Relaxed structures from a DFT study of an O vacancy near the interface of amorphous HfO2 on amorphous Al2O3

They can include metastable forms and reference structures, such as a clean host or a free molecule. Learned potentials proposed many of the starting structures, and made any amorphous part.

A reaction's end (Al52H2Hf40O157, charge +2), relaxed in r2SCAN:
251
Lattice="11 0 0 0 11 0 0 0 23.3476" pbc="T T T"
Al 3.411 7.151 0.047
O 0.838 4.506 0.134
Hf 0.123 6.543 0.251
Hf 1.305 9.508 0.35
O 2.517 0.166 0.526
Hf 4.775 2.287 0.463
O 9.758 3.05 0.497
O 3.841 5.44 0.55
O 7.148 7.267 0.556
Hf 8.254 1.818 0.837
Hf 4.591 9.992 1
Hf 8.108 8.919 1.133
O 1.797 7.606 1.196
O 10.053 8.155 1.175
O 4.494 7.807 1.374
O 7.543 4.981 1.502
O 8.626 10.949 1.507
O 1.071 1.92 1.669
Hf 5.434 5.81 1.87
O 6.343 9.79 1.943
O 4.474 1.136 2.027
O 5.142 3.744 1.974
O 10.281 5.615 1.994
Hf 0.153 3.739 2.141
O 0.899 9.854 2.338
O 3.455 9.916 2.632
O 7.134 1.746 2.658
Hf 2.405 0.715 2.769
O 1.718 4.371 3.06
Hf 2.972 7.966 3.095
Hf 10.743 8.29 3.14
Hf 8.499 5.236 3.232
O 8.492 9.016 3.215
O 3.992 6.258 3.389
Hf 7.438 10.881 3.436
O 9.595 3.446 3.477
O 6.712 6.465 3.452
Hf 5.326 2.61 3.689
O 1.259 7.136 3.738
O 3.525 1.793 4.165
O 9.466 6.894 4.17
O 7.156 3.997 4.314
O 9.019 0.577 4.491
O 1.303 0.849 4.454
Hf 2.628 5.128 4.631
O 4.54 4.186 4.667
Hf 7.542 7.883 4.758
O 3.25 8.608 4.945
Hf 8.415 2.535 5.033
O 10.825 9.133 4.95
O 6.689 9.824 5.126
O 6.462 1.591 5.176
Hf 10.799 0.076 5.453
O 1.925 3.479 5.606
Hf 5.702 5.545 5.677
O 7.715 6.065 5.845
O 5.745 7.594 5.77
O 4.182 0.248 6.138
Hf 2.619 1.596 6.126
O 10.04 5.014 6.114
O 1.33 5.986 6.087
Hf 10.54 7.128 6.069
Hf 4.617 9.25 6.138
O 10.316 2.083 6.192
O 8.731 8.463 6.25
O 3.815 5.885 6.485
O 8.114 3.164 6.907
O 1.4 10.976 6.854
Hf 0.622 4.066 7.03
O 4.279 2.795 7.068
Hf 5.614 1.247 7.271
O 0.908 8.167 7.326
Hf 7.823 9.871 7.294
O 9.85 10.611 7.332
O 7.684 0.843 7.497
Hf 8.414 5.086 7.465
O 6.228 4.935 7.554
Hf 2.506 6.876 7.697
O 5.82 10.134 7.789
O 1.56 2.369 7.902
O 9.657 6.816 7.857
O 3.666 8.633 7.873
Hf 9.421 1.742 8.044
Hf 0.571 9.895 8.341
O 1.521 5.226 8.446
O 10.073 3.753 8.471
Hf 4.813 4 8.666
O 3.813 0.765 8.755
O 5.902 2.348 9.042
O 8.225 9.25 9.158
O 4.075 5.872 9.333
O 10.888 0.751 9.358
O 8.355 5.556 9.538
Hf 4.22 9.898 9.463
Hf 2.165 1.542 9.675
Hf 9.2 7.535 9.692
O 3.067 3.44 9.811
O 2.029 10.257 9.756
O 8.738 2.143 9.949
O 10.88 8.592 9.902
O 2.135 7.243 10
O 5.704 8.466 10.031
Hf 9.317 3.98 10.435
Hf 2.186 5.189 10.364
O 5.681 10.979 10.533
O 5.56 4.016 10.915
O 0.312 4.705 10.939
Hf 4.46 7.149 10.885
Hf 7.175 9.726 10.989
Hf 5.419 1.932 11.058
Hf 10.144 0.897 11.295
H 10.402 6.5 11.301
O 3.552 8.925 11.257
O 8.147 7.902 11.359
Hf 1.447 8.847 11.387
O 1.145 1.47 11.525
O 3.571 1.51 11.495
H 9.744 6.725 11.604
O 8.164 0.355 11.776
O 10.062 2.809 12.015
O 8.198 4.636 12.036
O 10.876 10.074 12.025
Al 6.454 4.855 12.143
O 3.128 5.944 12.083
O 5.983 6.567 12.105
Al 0.256 3.959 12.54
Al 2.369 1.391 12.868
O 6.258 1.993 12.875
Al 7.28 7.528 12.939
O 6.747 9.255 12.909
O 0.98 7.414 13.022
O 2.077 10.328 13.033
O 1.811 3.487 13.193
Al 7.997 1.329 13.388
O 9.846 0.745 13.594
O 10.357 5.09 13.58
Al 2.698 6.553 13.705
Al 0.339 10.643 13.732
O 8.764 7.048 13.79
Al 8.521 4.551 13.892
O 6.698 4.771 13.917
Al 10.538 6.841 13.937
O 3.414 8.138 14.017
O 3.729 1.009 14.115
Al 3.381 9.936 14.212
O 8.702 2.806 14.27
O 1.149 1.244 14.493
Al 5.443 1.434 14.52
O 6.995 0.466 14.616
O 4.292 5.911 14.649
Al 6.801 9.69 14.647
Al 10.322 1.997 14.817
O 6.588 7.557 14.764
Al 1.692 3.925 14.884
Al 4.811 7.633 15.042
O 5.06 9.646 15.033
Al 5.463 4.724 15.149
O 1.79 5.716 15.097
O 10.876 9.776 15.165
O 5.351 2.987 15.38
O 0.064 3.519 15.442
O 8.26 9.26 15.576
O 10.306 7.245 15.707
Al 8.309 7.385 15.651
Al 2.624 1.143 15.844
O 8.588 5.226 15.781
O 2.767 10.34 15.805
O 2.709 3.075 15.958
O 9.797 1.195 16.274
Al 10.213 4.69 16.437
Al 0.226 8.609 16.418
Al 9.34 10.455 16.359
O 4.893 0.809 16.514
O 4.477 7.836 16.749
Al 4.337 10.032 16.831
O 5.947 5.042 16.87
Al 1.968 6.132 16.864
Al 5.461 2.361 17.067
O 1.655 7.847 17.176
Al 7.649 4.529 17.263
O 7.15 2.734 17.434
O 0.412 5.465 17.442
O 7.615 7.278 17.393
O 8.149 0.114 17.63
O 2.489 1.407 17.637
Al 8.733 1.837 17.552
O 9.375 3.707 17.635
O 10.403 9.678 17.606
Al 2.623 3.203 17.77
O 3.157 5.214 17.788
Al 5.902 7.808 17.785
O 5.798 9.584 17.907
O 3.15 10 18.242
O 4.423 3.171 18.316
Al 4.901 5.09 18.356
Al 2.264 8.602 18.679
Al 7.153 10.268 18.751
O 1.232 3.545 18.905
O 7.905 5.13 18.944
O 5.492 6.675 19.079
Al 2.765 0.458 19.205
O 9.3 1.939 19.234
Al 0.309 5.099 19.215
Al 8.202 6.949 19.201
Al 10.777 10.36 19.22
Al 8.901 3.725 19.545
O 9.924 6.816 19.521
O 7.795 8.813 19.514
O 0.952 0.598 19.568
O 0.807 8.986 19.634
O 1.302 6.3 19.988
O 3.192 7.916 19.974
O 6.812 0.43 20.105
O 2.856 2.02 20.148
O 5.411 4.491 20.111
Al 1.082 2.276 20.162
Al 4.076 3.242 20.346
O 9.54 10.677 20.42
O 10.336 4.225 20.488
Al 0.153 7.598 20.478
Al 8.378 1.234 20.576
O 3.861 10.668 20.575
O 7.915 3.018 20.842
Al 2.857 6.329 20.84
Al 5.838 6.095 20.901
O 7.419 6.926 20.969
O 3.085 4.532 21.133
Al 7.366 8.663 21.235
Al 4.09 8.911 21.155
Al 5.386 0.305 21.263
O 5.15 2.271 21.396
O 5.784 9.365 21.509
Al 6.487 3.452 21.661
O 4.456 6.945 21.722
O 0.578 2.425 21.875
O 0.171 8.124 22.186
Al 9.644 10.577 22.169
O 8.591 0.984 22.338
O 6.46 5.073 22.329
Al 10.455 3.861 22.351
O 2.043 6.359 22.449
O 8.466 9.283 22.481
O 9.529 5.528 22.693
O 3.241 8.953 22.804
Al 2.597 4.556 22.909
O 0.178 10.963 22.905
O 5.282 0.39 23.05
O 2.913 2.79 23.228
Al 7.83 5.758 23.238
Al 1.426 1.543 23.271
O 6.713 2.703 23.309

A reaction's end (Al52H2Hf40O157, charge +2), relaxed in r2SCAN:
251
Lattice="11 0 0 0 11 0 0 0 23.3476" pbc="T T T"
Al 3.306 7.148 0.053
O 0.743 4.507 0.162
Hf 0.029 6.538 0.271
Hf 1.182 9.491 0.321
Hf 4.687 2.261 0.436
O 2.414 0.157 0.538
O 9.665 3.069 0.523
O 3.741 5.443 0.565
O 7.048 7.245 0.635
Hf 8.165 1.828 0.809
Hf 4.474 9.979 1.008
Hf 8.006 8.931 1.072
O 9.958 8.173 1.158
O 1.674 7.606 1.252
O 4.383 7.813 1.379
O 8.561 10.962 1.484
O 7.468 4.978 1.587
O 0.974 1.926 1.675
Hf 5.355 5.808 1.849
O 6.279 9.814 1.814
O 4.404 1.098 2.017
O 5.053 3.729 1.962
O 10.175 5.604 2.028
Hf 0.054 3.744 2.142
O 0.788 9.913 2.32
O 7.059 1.761 2.636
Hf 2.315 0.704 2.735
O 3.357 9.886 2.691
O 1.647 4.411 3.023
Hf 2.822 7.956 3.13
Hf 10.565 8.446 3.111
O 8.413 9.038 3.172
Hf 8.443 5.263 3.313
O 3.86 6.255 3.35
Hf 7.344 10.877 3.365
O 9.537 3.465 3.541
O 6.574 6.419 3.517
Hf 5.286 2.584 3.638
O 1.026 7.276 3.847
O 3.448 1.823 4.108
O 9.395 6.981 4.166
O 7.082 3.958 4.346
O 1.235 0.806 4.43
O 8.938 0.541 4.484
O 4.549 4.192 4.607
Hf 2.667 4.997 4.564
Hf 7.452 7.919 4.729
O 6.263 9.7 4.657
Hf 8.37 2.495 5.025
O 3.189 8.427 5.034
O 10.683 9.169 5.016
O 6.435 1.535 5.162
Hf 10.722 0.11 5.474
O 1.844 3.427 5.534
Hf 5.806 5.502 5.613
O 7.806 6.02 5.733
Hf 10.799 7.142 5.897
O 5.723 7.503 5.857
Hf 2.61 1.566 6.041
O 1.534 6.009 6.031
Hf 4.652 9.246 5.995
O 4.158 0.213 6.063
O 10.186 5.133 6.128
O 10.299 2.058 6.181
O 8.405 8.697 6.237
O 3.955 5.557 6.727
O 1.409 10.994 6.812
O 4.268 2.754 6.87
O 8.181 3.217 6.872
Hf 0.703 4.089 7.04
Hf 5.615 1.238 7.183
O 1.016 8.177 7.285
Hf 8.522 5.149 7.446
O 9.89 10.615 7.446
O 7.701 0.865 7.53
O 6.396 4.993 7.537
Hf 7.9 9.872 7.631
Hf 2.634 6.912 7.688
O 5.867 10.112 7.684
O 1.638 2.396 7.848
O 9.69 7.028 7.779
O 3.751 8.647 7.877
Hf 9.428 1.803 8.049
Hf 4.722 4.165 8.314
Hf 0.674 9.914 8.307
O 10.112 3.8 8.416
O 1.632 5.247 8.396
O 3.901 0.764 8.653
O 5.894 2.519 8.823
O 4.144 5.993 9.322
O 0.003 0.815 9.364
O 8.315 9.144 9.427
Hf 4.325 9.904 9.406
Hf 2.268 1.592 9.588
O 8.531 5.58 9.564
O 3.258 3.488 9.7
Hf 9.446 7.43 9.697
O 2.142 10.31 9.731
O 2.014 7.228 9.915
O 10.974 8.707 9.9
O 8.796 2.202 9.956
O 5.85 8.499 10.044
Hf 2.299 5.229 10.321
O 5.876 0.062 10.399
Hf 9.54 3.967 10.502
O 0.684 4.077 10.651
Hf 5.514 2.105 10.779
O 5.619 4.144 10.896
Hf 4.73 7.082 10.92
Hf 7.172 9.742 11.099
O 3.707 1.482 11.245
H 10.394 6.275 11.164
O 3.66 8.834 11.157
Hf 10.246 0.803 11.279
Hf 1.564 8.825 11.306
O 1.283 1.521 11.545
O 8.302 0.284 11.747
O 8.762 8.187 11.749
O 3.29 6.014 12.01
O 6.423 6.593 11.99
H 9.482 8.805 12.045
O 10.15 2.665 12.053
O 8.357 4.49 12.078
Al 6.633 4.805 12.103
O 10.953 10.035 12.112
Al 0.822 3.24 12.232
O 6.484 2.103 12.608
Al 2.73 1.262 12.731
O 1.125 7.437 12.808
Al 10.73 6.326 12.864
O 6.817 9.139 13.003
O 0.524 4.797 13.149
Al 7.581 7.427 13.103
O 2.127 10.493 13.173
Al 8.148 1.377 13.288
O 2.211 2.982 13.333
O 9.079 6.398 13.616
O 4.222 0.709 13.677
O 9.854 0.739 13.663
Al 2.808 6.629 13.653
O 6.642 4.651 13.872
Al 0.358 10.669 13.888
Al 8.421 4.565 14.035
O 3.546 8.242 13.99
Al 5.635 1.613 14.134
O 8.67 2.824 14.276
Al 3.565 10.063 14.262
O 7.028 0.533 14.479
O 4.423 5.933 14.456
Al 1.517 4.097 14.711
Al 6.827 9.789 14.688
O 6.775 7.343 14.774
O 0.887 1.213 14.879
Al 10.237 2.111 14.933
Al 4.909 7.602 15.041
Al 5.417 4.665 15.129
O 1.98 5.843 15.067
O 10.84 9.625 15.21
O 5.247 2.865 15.342
O 5.179 9.534 15.289
O 10.839 3.803 15.387
O 8.233 9.212 15.599
O 8.443 5.204 15.82
O 3.027 10.782 15.788
Al 8.213 7.341 15.946
O 2.421 3.195 15.99
Al 2.199 1.341 16.058
O 9.984 7.093 16.23
O 9.645 1.209 16.328
Al 9.332 10.42 16.37
Al 10.251 5.187 16.473
Al 0.075 8.46 16.522
O 4.317 7.375 16.692
Al 2.285 6.268 16.826
O 5.861 4.916 16.882
Al 4.332 10.323 17.008
Al 5.504 2.428 17.119
O 5.279 0.759 17.235
O 1.639 7.93 17.165
O 7.251 2.856 17.341
Al 7.64 4.658 17.345
O 0.736 5.517 17.366
O 7.36 7.193 17.514
Al 8.502 1.653 17.571
O 10.358 9.7 17.64
O 8.013 10.97 17.616
O 2.481 1.552 17.762
Al 2.551 3.392 17.79
Al 5.611 7.647 17.844
O 3.205 5.187 17.901
O 9.595 4.389 17.964
O 5.532 9.372 18.034
O 2.966 10.079 18.223
O 4.418 3.172 18.403
Al 4.913 4.988 18.464
Al 2.124 8.664 18.707
Al 6.893 10.242 18.726
O 1.18 3.555 18.957
O 9.115 2.058 19.142
Al 0.165 5.052 19.05
O 7.611 5.124 19.082
O 5.325 6.594 19.197
Al 10.695 10.381 19.249
Al 2.679 0.513 19.27
Al 8.006 6.964 19.3
O 9.726 6.884 19.536
O 7.648 8.848 19.532
O 0.85 0.643 19.567
Al 8.82 3.844 19.606
O 0.681 8.993 19.694
O 1.114 6.259 19.996
O 3.06 7.916 19.965
O 6.697 0.434 20.101
Al 0.997 2.318 20.206
O 2.751 2.001 20.3
O 5.352 4.437 20.279
Al 3.975 3.219 20.405
O 9.439 10.779 20.395
Al 8.26 1.285 20.544
Al 0.005 7.566 20.482
O 10.272 4.229 20.558
O 3.761 10.645 20.57
Al 2.684 6.314 20.814
O 7.846 3.052 20.894
Al 5.709 6.091 21.005
O 7.265 6.965 21.041
O 2.983 4.539 21.153
Al 7.236 8.707 21.233
Al 3.971 8.889 21.165
Al 5.276 0.303 21.268
O 5.063 2.243 21.442
O 5.656 9.37 21.548
Al 6.38 3.489 21.662
O 4.315 6.968 21.75
O 0.475 2.417 21.918
Al 9.537 10.622 22.14
O 0.078 8.11 22.202
O 8.471 1.004 22.321
Al 10.367 3.868 22.358
O 6.357 5.091 22.439
O 8.379 9.303 22.447
O 1.931 6.36 22.471
O 9.428 5.543 22.736
O 3.102 8.951 22.813
Al 2.5 4.559 22.924
O 0.076 10.958 22.889
O 5.155 0.37 23.05
Al 1.34 1.548 23.277
O 6.615 2.716 23.319
O 2.82 2.793 23.251
Al 7.753 5.738 23.322

A reaction's end (Al52H2Hf40O157, charge +2), relaxed in r2SCAN:
251
Lattice="11 0 0 0 11 0 0 0 23.3476" pbc="T T T"
Al 3.328 7.128 0.037
O 0.762 4.482 0.161
Hf 0.065 6.516 0.244
Hf 1.189 9.452 0.335
Hf 4.692 2.252 0.451
O 9.67 3.064 0.511
O 3.759 5.415 0.549
O 2.414 0.123 0.558
O 7.134 7.237 0.634
Hf 8.165 1.834 0.823
Hf 4.49 9.964 1.002
O 10.053 8.191 1.142
Hf 8.073 8.919 1.059
O 1.746 7.569 1.186
O 4.415 7.781 1.369
O 8.575 10.969 1.487
O 7.467 4.937 1.57
O 0.953 1.896 1.664
O 6.306 9.78 1.783
Hf 5.343 5.773 1.855
O 4.392 1.104 2.033
O 5.044 3.719 1.964
O 10.178 5.61 2.021
Hf 0.041 3.72 2.148
O 0.864 9.798 2.36
Hf 2.265 0.65 2.745
O 7.037 1.748 2.652
O 3.424 9.885 2.703
O 1.627 4.356 3.033
Hf 2.864 7.941 3.079
Hf 10.64 8.25 3.138
O 8.423 8.989 3.152
Hf 8.414 5.228 3.298
Hf 7.337 10.852 3.321
O 3.896 6.242 3.388
O 9.495 3.441 3.542
O 6.578 6.415 3.482
Hf 5.172 2.573 3.656
O 1.145 7.075 3.694
O 3.324 1.821 4.087
O 9.381 6.908 4.2
O 7.029 3.988 4.348
O 1.109 0.814 4.412
O 8.844 0.525 4.53
O 4.412 4.177 4.603
Hf 2.497 5.116 4.6
Hf 7.395 7.92 4.693
O 6.294 9.734 4.711
Hf 8.274 2.495 5.049
O 3.074 8.416 5.004
O 10.743 9.094 4.971
O 6.311 1.604 5.181
Hf 10.636 0.045 5.472
Hf 5.663 5.53 5.534
O 1.716 3.486 5.571
O 7.671 6.07 5.779
O 5.628 7.536 5.767
O 4.026 0.206 5.975
Hf 2.457 1.569 6.018
Hf 4.525 9.242 5.978
O 1.281 6.07 6.096
Hf 10.477 7.178 6.092
O 8.504 8.632 6.156
O 10.157 2.034 6.251
O 9.996 5.085 6.255
O 3.757 5.616 6.636
O 4.059 2.738 6.814
O 1.273 10.977 6.823
O 8.052 3.224 6.901
Hf 5.452 1.236 7.139
Hf 0.549 4.046 7.096
O 0.798 8.213 7.401
O 9.756 10.634 7.397
O 7.533 0.859 7.482
O 6.163 4.983 7.465
Hf 8.294 5.15 7.467
Hf 7.78 9.871 7.461
O 5.749 10.069 7.599
Hf 2.422 6.929 7.708
O 9.448 6.999 7.825
O 3.638 8.62 7.848
O 1.532 2.344 7.897
Hf 9.234 1.779 8.089
Hf 4.46 4.192 8.213
O 1.547 5.178 8.426
Hf 0.517 9.978 8.384
O 3.816 0.677 8.519
O 10.028 3.664 8.567
O 5.649 2.594 8.724
O 4.007 5.982 9.305
O 8.26 9.28 9.259
O 10.651 0.799 9.442
Hf 4.306 9.88 9.36
Hf 2.396 1.623 9.595
O 8.364 5.606 9.566
Hf 9.229 7.551 9.749
O 2.032 10.301 9.742
O 3.075 3.537 9.765
O 8.103 2.416 9.897
O 1.852 7.214 9.903
O 5.794 8.494 10.02
O 10.832 8.729 9.986
O 5.975 0.049 10.177
Hf 2.139 5.237 10.404
Hf 9.189 3.976 10.465
Hf 5.965 2.114 10.66
O 0.25 4.8 10.946
Hf 4.654 7.089 10.861
O 5.61 4.057 11.036
Hf 7.242 9.785 11.047
O 3.998 1.408 11.075
O 3.582 8.834 11.1
H 10.411 6.492 11.347
Hf 1.506 8.729 11.329
Hf 10.473 0.76 11.432
O 8.176 7.952 11.403
O 1.507 1.389 11.522
O 8.441 0.299 11.73
H 9.828 6.866 11.664
O 10.168 2.742 11.885
O 3.175 6.12 11.988
O 8.257 4.68 12.147
O 6.091 6.554 12.174
O 0.111 10.023 12.207
Al 6.499 4.826 12.28
Al 2.991 0.865 12.407
Al 0.205 4.037 12.545
O 6.654 2.06 12.664
O 1.05 7.404 13.035
Al 7.341 7.577 12.978
O 6.726 9.293 12.976
O 1.763 3.849 13.229
O 2.289 10.35 13.169
Al 8.262 1.312 13.326
O 4.325 0.651 13.609
O 10.32 5.149 13.622
O 10.026 0.748 13.665
Al 2.752 6.58 13.669
O 8.852 7.238 13.836
Al 0.543 10.659 13.916
Al 8.564 4.503 13.999
O 6.721 4.59 14.026
Al 10.584 6.886 13.955
O 3.568 8.162 14.039
Al 5.747 1.548 14.114
O 8.856 2.78 14.272
Al 3.682 9.995 14.307
O 7.137 0.491 14.549
O 4.366 5.76 14.489
Al 6.841 9.732 14.72
O 1.085 1.238 14.824
O 6.618 7.455 14.766
Al 1.67 4.109 14.941
Al 10.407 2.051 14.964
Al 4.86 7.456 15.045
Al 5.421 4.542 15.19
O 1.939 5.883 15.152
O 10.988 9.623 15.21
O 5.187 9.564 15.343
O 5.328 2.721 15.402
O 0.052 3.659 15.561
O 8.273 9.207 15.644
Al 8.266 7.321 15.652
O 8.602 5.255 15.758
O 10.332 7.067 15.823
O 3.139 10.798 15.796
Al 2.348 1.341 16.045
O 2.689 3.175 15.999
O 9.784 1.161 16.348
Al 9.34 10.398 16.425
Al 10.379 5.097 16.456
Al 0.217 8.49 16.521
O 4.304 7.269 16.708
O 5.918 4.906 16.887
Al 2.404 6.3 16.905
Al 4.416 10.287 17.02
Al 5.641 2.342 17.183
O 1.729 7.947 17.217
O 7.366 2.889 17.323
Al 7.723 4.768 17.315
O 0.797 5.555 17.399
O 7.506 7.081 17.374
O 5.442 0.662 17.464
O 8.094 0.02 17.641
Al 8.632 1.693 17.564
O 10.393 9.628 17.646
Al 5.724 7.559 17.749
O 2.564 1.535 17.755
Al 2.67 3.353 17.841
O 9.641 4.409 17.943
O 3.27 5.145 17.967
O 5.595 9.267 17.962
O 3.044 10.076 18.227
O 4.524 3.13 18.409
Al 5.004 4.951 18.489
Al 6.849 10.311 18.645
Al 2.199 8.682 18.75
O 1.218 3.529 18.923
Al 0.225 5.042 19.056
O 7.665 5.137 19.082
O 9.201 2.076 19.156
O 5.44 6.58 19.155
Al 2.738 0.503 19.273
Al 8.062 6.994 19.256
Al 10.735 10.362 19.253
O 7.66 8.874 19.444
O 0.899 0.628 19.531
O 9.786 6.92 19.478
Al 8.854 3.855 19.599
O 0.748 9.001 19.715
O 1.169 6.255 19.987
O 3.132 7.895 19.969
O 6.738 0.428 20.107
Al 1.022 2.3 20.185
O 2.788 2.005 20.274
O 5.382 4.443 20.287
Al 4.021 3.208 20.428
O 9.486 10.784 20.395
Al 8.3 1.285 20.534
O 10.316 4.242 20.544
Al 0.056 7.558 20.467
O 3.802 10.639 20.577
Al 2.74 6.29 20.807
O 7.874 3.05 20.874
Al 5.791 6.107 20.987
O 7.332 7.004 21.002
O 3.011 4.511 21.149
Al 7.295 8.748 21.166
Al 4.028 8.876 21.174
Al 5.321 0.295 21.278
O 5.105 2.233 21.442
O 5.707 9.374 21.54
Al 6.419 3.485 21.669
O 4.371 6.945 21.743
O 0.49 2.394 21.897
Al 9.562 10.64 22.143
O 0.111 8.077 22.184
O 8.493 1.018 22.321
Al 10.392 3.851 22.348
O 6.431 5.101 22.406
O 1.964 6.325 22.444
O 8.421 9.31 22.423
O 9.463 5.523 22.721
O 3.141 8.938 22.804
Al 2.513 4.53 22.916
O 0.099 10.945 22.899
O 5.169 0.367 23.059
O 2.826 2.76 23.238
Al 1.34 1.514 23.276
O 6.622 2.721 23.325
Al 7.799 5.725 23.331
